Relaxed surfaces of Ga7AsN8 (Cmc21)

Miller indices refer to the conventional cell with roughly a = 3.2 Å, b = 45.6 Å, c = 5.2 Å. A slab's termination, or an adsorbate's site, needn't be the most stable one. Unless it was free, the lattice is the bulk crystal's, which may come from another functional.

A (010) slab (2 As, 14 Ga and 16 N atoms), relaxed in r2SCAN+rVV10:
32
Lattice="3.1716 0 0 0 5.1379 0 0 0 34.5981" pbc="T T F"
As 0 2.582 6.971
N 0 0.839 7.388
Ga 1.586 0.09 8.103
N 1.586 3.231 8.07
Ga 1.586 2.538 9.939
N 1.586 0.604 9.983
N 0 3.176 10.847
Ga 0 5.12 10.88
N 0 0.605 12.717
Ga 0 2.545 12.695
N 1.586 3.174 13.615
Ga 1.586 5.117 13.632
N 1.586 0.605 15.466
Ga 1.586 2.547 15.455
N 0 3.174 16.376
Ga 0 5.116 16.386
N 0 0.605 18.222
Ga 0 2.547 18.212
N 1.586 3.174 19.132
Ga 1.586 5.116 19.144
N 1.586 0.605 20.983
Ga 1.586 2.548 20.966
N 0 3.174 21.881
Ga 0 5.114 21.904
Ga 0 2.551 23.718
N 0 0.607 23.751
N 1.586 3.173 24.615
Ga 1.586 5.107 24.659
N 1.586 0.662 26.528
Ga 1.586 2.659 26.495
N 0 3.408 27.21
As 0 0.013 27.627
